Relaxed crystal structures

CrO(OH) (R3m), relaxed in r2SCAN:
{"group": "R3m", "cell": {"a": 2.978, "c": 13.517}, "sites": [["Cr", "3a", 0, 0, 0], ["O", "3a", 0, 0, 0.4108], ["O", "3a", 0, 0, 0.5958], ["H", "3a", 0, 0, 0.4879]]}

YCrN2 (R-3m), relaxed in r2SCAN:
{"group": "R-3m", "cell": {"a": 3.223, "c": 15.283}, "sites": [["Y", "3a", 0, 0, 0], ["Cr", "3b", 0, 0, 0.5], ["N", "6c", 0, 0, 0.2394]]}

CuCrS2 (R-3m), relaxed in r2SCAN:
{"group": "R-3m", "cell": {"a": 3.542, "c": 20.383}, "sites": [["Cu", "3a", 0, 0, 0], ["Cr", "3b", 0, 0, 0.5], ["S", "6c", 0, 0, 0.1044]]}

CuCrO2 (P63/mmc), relaxed in r2SCAN:
{"group": "P6_3/mmc", "cell": {"a": 2.959, "c": 11.418}, "sites": [["Cu", "2c", "1/3", "2/3", 0.25], ["Cr", "2a", 0, 0, 0], ["O", "4f", "1/3", "2/3", 0.089]]}
